Relaxed structures: F-43m YPtSb(110) on Fm-3m KI(100)

5 cells of YPtSb(110) on 6 of KI(100), with [1-11] along [01-3]; the film is strained by +1.3% and −4.5% in the plane and +1.5% along its normal. The learned potential PET-MAD placed the film on the substrate, for up to three pairs of terminations. DFT then relaxed up to 6 Å on each side of the interface, with the rest of the substrate held and the rest of the film rigid, and the same atoms of each slab alone.

The interface (36 I, 36 K, 50 Pt, 50 Sb and 50 Y atoms), relaxed in r2SCAN+rVV10:
222
Lattice="4.9589 9.9177 0 -9.9177 9.9177 0 0 0 56" pbc="T T F"
I 0.001 0.001 7.072
K -2.477 2.482 7.107
I -4.957 4.96 7.072
I 0.001 4.96 7.072
K -7.436 7.441 7.107
K -2.477 7.441 7.107
K 2.482 7.44 7.107
I -4.957 9.918 7.072
I 0.001 9.918 7.072
K -7.436 12.399 7.107
K -2.477 12.399 7.107
I -4.957 14.877 7.072
K -4.947 4.968 10.579
K 0.012 4.968 10.579
I -2.483 7.439 10.595
I 2.476 7.439 10.595
K -9.906 9.927 10.579
K -4.947 9.927 10.579
K 0.012 9.927 10.579
I -7.442 12.398 10.595
I -2.483 12.398 10.595
I 2.476 12.398 10.595
K -4.947 14.886 10.579
I -2.483 17.357 10.595
I 0 0 14.092
K -2.479 2.479 14.092
I -4.959 4.959 14.092
I 0 4.959 14.092
K -7.438 7.438 14.092
K -2.479 7.438 14.092
K 2.479 7.438 14.092
I -4.959 9.918 14.092
I 0 9.918 14.092
K -7.438 12.397 14.092
K -2.479 12.397 14.092
I -4.959 14.877 14.092
K 0 0 17.599
I -2.479 2.479 17.599
K -4.959 4.959 17.599
K 0 4.959 17.599
I -7.438 7.438 17.599
I -2.479 7.438 17.599
I 2.479 7.438 17.599
K -4.959 9.918 17.599
K 0 9.918 17.599
I -7.438 12.397 17.599
I -2.479 12.397 17.599
K -4.959 14.877 17.599
K -2.265 2.297 21.027
I -0.209 10.17 21.044
K -7.45 12.442 21.032
K -2.691 12.642 20.982
I -5.181 15.123 21.03
I -4.756 4.799 21.111
I -0.04 4.989 21.143
K 2.281 7.672 21.112
I -9.685 9.731 21.134
K -2.472 7.479 21.215
I -4.948 9.949 21.194
K -2.293 17.162 21.185
I -3.076 13.478 24.27
K -0.376 10.684 24.438
I 3.167 11.647 24.394
I -7.371 12.625 24.446
I 1.593 7.999 24.504
K 0.407 14.091 24.536
K -5.8 15.688 24.57
K -0.283 4.85 24.722
K -8.722 9.506 24.707
K -4.524 10.398 24.708
I -6.315 7.061 24.776
I -2.352 7.644 25.069
Y -4.32 6.706 27.546
Y -0.298 8.499 27.532
Y 3.53 10.639 27.513
Y -3.264 14.504 27.485
Sb -4.867 17.633 27.515
Sb -2.906 3.779 27.588
Sb -1.848 11.636 27.551
Y -7.303 12.612 27.585
Sb 1.148 5.657 27.673
Sb -5.896 9.73 27.667
Pt -7.09 7.161 27.793
Pt 0.827 11.118 27.844
Pt -6.007 15.099 27.845
Pt -0.166 3.198 27.884
Pt -3.076 9.186 27.856
Pt -3.65 5.292 29.942
Pt 4.281 9.243 29.944
Sb -1.378 15.633 29.932
Sb 0.616 1.703 29.962
Y -0.886 4.694 29.992
Y 3.121 6.675 29.972
Pt 0.34 7.244 29.996
Sb -2.357 7.689 29.969
Y -7.826 8.638 29.965
Sb 1.605 9.653 29.957
Y -3.826 10.646 29.979
Pt -6.604 11.202 30
Y 0.131 12.636 29.973
Pt -2.629 13.218 29.973
Sb -5.318 13.608 29.962
Pt -0.143 3.241 32.325
Sb -2.875 3.751 32.324
Sb 1.092 5.734 32.324
Y -4.335 6.669 32.324
Pt -7.086 7.208 32.325
Y -0.368 8.652 32.324
Pt -3.119 9.191 32.325
Sb -5.851 9.701 32.324
Y 3.599 10.636 32.324
Pt 0.849 11.175 32.325
Sb -1.883 11.685 32.324
Y -7.311 12.619 32.324
Y -3.343 14.603 32.324
Pt -6.094 15.142 32.325
Sb -4.859 17.636 32.324
Sb 0.596 1.767 34.68
Y -0.864 4.685 34.68
Pt -3.614 5.224 34.681
Y 3.103 6.669 34.68
Pt 0.353 7.208 34.681
Sb -2.379 7.718 34.68
Y -7.806 8.652 34.68
Pt 4.32 9.191 34.681
Sb 1.588 9.701 34.68
Y -3.839 10.636 34.68
Pt -6.59 11.175 34.681
Y 0.128 12.619 34.68
Pt -2.623 13.158 34.681
Sb -5.355 13.669 34.68
Sb -1.388 15.652 34.68
Pt -0.143 3.241 37.038
Sb -2.875 3.751 37.037
Sb 1.092 5.734 37.037
Y -4.335 6.669 37.037
Pt -7.086 7.208 37.038
Y -0.368 8.652 37.037
Pt -3.119 9.191 37.038
Sb -5.851 9.701 37.037
Y 3.599 10.636 37.037
Pt 0.849 11.175 37.038
Sb -1.883 11.685 37.037
Y -7.311 12.619 37.037
Y -3.343 14.603 37.037
Pt -6.094 15.142 37.038
Sb -4.859 17.636 37.037
Sb 0.596 1.767 39.393
Y -0.864 4.685 39.393
Pt -3.614 5.224 39.394
Y 3.103 6.669 39.393
Pt 0.353 7.208 39.394
Sb -2.379 7.718 39.393
Y -7.806 8.652 39.393
Pt 4.32 9.191 39.394
Sb 1.588 9.701 39.393
Y -3.839 10.636 39.393
Pt -6.59 11.175 39.394
Y 0.128 12.619 39.393
Pt -2.623 13.158 39.394
Sb -5.355 13.669 39.393
Sb -1.388 15.652 39.393
Sb -2.875 3.751 41.749
Sb 1.092 5.734 41.749
Y -4.335 6.669 41.75
Y -0.368 8.652 41.75
Sb -5.851 9.701 41.749
Y 3.599 10.636 41.75
Sb -1.883 11.685 41.749
Y -7.311 12.619 41.75
Y -3.343 14.603 41.75
Sb -4.859 17.636 41.749
Pt -0.143 3.241 41.751
Pt -7.086 7.208 41.751
Pt -3.119 9.191 41.751
Pt 0.849 11.175 41.751
Pt -6.094 15.142 41.751
Sb 0.596 1.767 44.106
Y -0.864 4.685 44.106
Pt -3.614 5.224 44.107
Y 3.103 6.669 44.106
Pt 0.353 7.208 44.107
Sb -2.379 7.718 44.106
Y -7.806 8.652 44.106
Pt 4.32 9.191 44.107
Sb 1.588 9.701 44.106
Y -3.839 10.636 44.106
Pt -6.59 11.175 44.107
Y 0.128 12.619 44.106
Pt -2.623 13.158 44.107
Sb -5.355 13.669 44.106
Sb -1.388 15.652 44.106
Y -4.348 6.698 46.446
Y -0.381 8.682 46.446
Y 3.586 10.665 46.446
Y -7.324 12.649 46.446
Y -3.357 14.632 46.446
Pt -0.162 3.282 46.494
Sb -2.871 3.741 46.454
Sb 1.097 5.724 46.454
Pt -7.105 7.249 46.494
Pt -3.138 9.232 46.494
Sb -5.846 9.691 46.454
Pt 0.829 11.216 46.494
Sb -1.879 11.675 46.454
Pt -6.113 15.183 46.494
Sb -4.854 17.626 46.454
Pt -3.627 5.24 48.6
Pt 0.34 7.224 48.6
Pt 4.307 9.207 48.6
Pt -6.602 11.191 48.6
Pt -2.635 13.174 48.6
Y -0.862 4.673 48.838
Y 3.106 6.656 48.838
Y -7.804 8.64 48.838
Y -3.837 10.623 48.838
Y 0.13 12.607 48.838
Sb 0.598 1.761 48.93
Sb -2.377 7.712 48.93
Sb 1.59 9.695 48.93
Sb -5.353 13.662 48.93
Sb -1.386 15.646 48.93

The strained slab of F-43m YPtSb(110) alone (50 Pt, 50 Sb and 50 Y atoms), relaxed in r2SCAN+rVV10:
150
Lattice="4.9589 9.9177 0 -9.9177 9.9177 0 0 0 34.56" pbc="T T F"
Sb -2.852 3.736 6.544
Sb 1.115 5.72 6.544
Sb -5.827 9.687 6.544
Sb -1.86 11.67 6.545
Sb -4.835 17.621 6.545
Y -4.3 6.637 6.673
Y -0.333 8.621 6.673
Y 3.634 10.604 6.673
Y -7.275 12.588 6.673
Y -3.308 14.572 6.673
Pt -0.108 3.211 6.916
Pt -7.05 7.178 6.916
Pt -3.083 9.161 6.916
Pt 0.884 11.145 6.916
Pt -6.058 15.112 6.916
Sb 0.632 1.727 9.032
Y -0.848 4.692 9.023
Pt -3.617 5.268 9.04
Y 3.119 6.676 9.023
Pt 0.35 7.252 9.04
Sb -2.343 7.678 9.032
Y -7.791 8.659 9.023
Pt 4.317 9.235 9.04
Sb 1.624 9.661 9.032
Y -3.824 10.643 9.023
Pt -6.592 11.219 9.04
Y 0.143 12.626 9.023
Pt -2.625 13.202 9.04
Sb -5.319 13.628 9.032
Sb -1.352 15.612 9.032
Pt -0.124 3.236 11.39
Sb -2.856 3.746 11.389
Sb 1.111 5.73 11.389
Y -4.316 6.664 11.389
Pt -7.066 7.203 11.39
Y -0.349 8.648 11.389
Pt -3.099 9.187 11.39
Sb -5.831 9.697 11.389
Y 3.618 10.631 11.389
Pt 0.868 11.17 11.39
Sb -1.864 11.68 11.389
Y -7.291 12.615 11.389
Y -3.324 14.598 11.389
Pt -6.074 15.137 11.39
Sb -4.839 17.631 11.389
Sb 0.615 1.763 13.746
Y -0.845 4.68 13.746
Pt -3.595 5.22 13.747
Y 3.122 6.664 13.746
Pt 0.372 7.203 13.747
Sb -2.36 7.713 13.746
Y -7.787 8.648 13.746
Pt 4.339 9.187 13.747
Sb 1.607 9.697 13.746
Y -3.82 10.631 13.746
Pt -6.57 11.17 13.747
Y 0.147 12.615 13.746
Pt -2.603 13.154 13.747
Sb -5.335 13.664 13.746
Sb -1.368 15.647 13.746
Pt -0.124 3.236 16.103
Sb -2.856 3.746 16.102
Sb 1.111 5.73 16.102
Y -4.316 6.664 16.102
Pt -7.066 7.203 16.103
Y -0.349 8.648 16.102
Pt -3.099 9.187 16.103
Sb -5.831 9.697 16.102
Y 3.618 10.631 16.102
Pt 0.868 11.17 16.103
Sb -1.864 11.68 16.102
Y -7.291 12.615 16.102
Y -3.324 14.598 16.102
Pt -6.074 15.137 16.103
Sb -4.839 17.631 16.102
Sb 0.615 1.763 18.459
Y -0.845 4.68 18.459
Pt -3.595 5.22 18.459
Y 3.122 6.664 18.459
Pt 0.372 7.203 18.459
Sb -2.36 7.713 18.459
Y -7.787 8.648 18.459
Pt 4.339 9.187 18.459
Sb 1.607 9.697 18.459
Y -3.82 10.631 18.459
Pt -6.57 11.17 18.459
Y 0.147 12.615 18.459
Pt -2.603 13.154 18.459
Sb -5.335 13.664 18.459
Sb -1.368 15.647 18.459
Pt -0.124 3.236 20.816
Sb -2.856 3.746 20.815
Sb 1.111 5.73 20.815
Y -4.316 6.664 20.815
Pt -7.066 7.203 20.816
Y -0.349 8.648 20.815
Pt -3.099 9.187 20.816
Sb -5.831 9.697 20.815
Y 3.618 10.631 20.815
Pt 0.868 11.17 20.816
Sb -1.864 11.68 20.815
Y -7.291 12.615 20.815
Y -3.324 14.598 20.815
Pt -6.074 15.137 20.816
Sb -4.839 17.631 20.815
Sb 0.615 1.763 23.172
Y -0.845 4.68 23.172
Pt -3.595 5.22 23.172
Y 3.122 6.664 23.172
Pt 0.372 7.203 23.172
Sb -2.36 7.713 23.172
Y -7.787 8.648 23.172
Pt 4.339 9.187 23.172
Sb 1.607 9.697 23.172
Y -3.82 10.631 23.172
Pt -6.57 11.17 23.172
Y 0.147 12.615 23.172
Pt -2.603 13.154 23.172
Sb -5.335 13.664 23.172
Sb -1.368 15.647 23.172
Sb -2.851 3.736 25.519
Sb 1.116 5.72 25.519
Y -4.329 6.694 25.512
Y -0.362 8.677 25.512
Sb -5.826 9.687 25.519
Y 3.605 10.66 25.512
Sb -1.859 11.67 25.519
Y -7.304 12.644 25.512
Y -3.337 14.628 25.512
Sb -4.835 17.621 25.519
Pt -0.143 3.277 25.559
Pt -7.085 7.244 25.559
Pt -3.118 9.228 25.559
Pt 0.849 11.211 25.559
Pt -6.094 15.178 25.559
Pt -3.607 5.235 27.666
Pt 0.36 7.219 27.666
Pt 4.327 9.202 27.666
Pt -6.583 11.186 27.666
Pt -2.616 13.169 27.666
Y -0.842 4.668 27.903
Y 3.125 6.651 27.903
Y -7.785 8.635 27.903
Y -3.817 10.618 27.903
Y 0.15 12.602 27.903
Sb 0.617 1.756 27.995
Sb -2.358 7.707 27.995
Sb 1.609 9.691 27.995
Sb -5.333 13.658 27.995
Sb -1.366 15.641 27.995
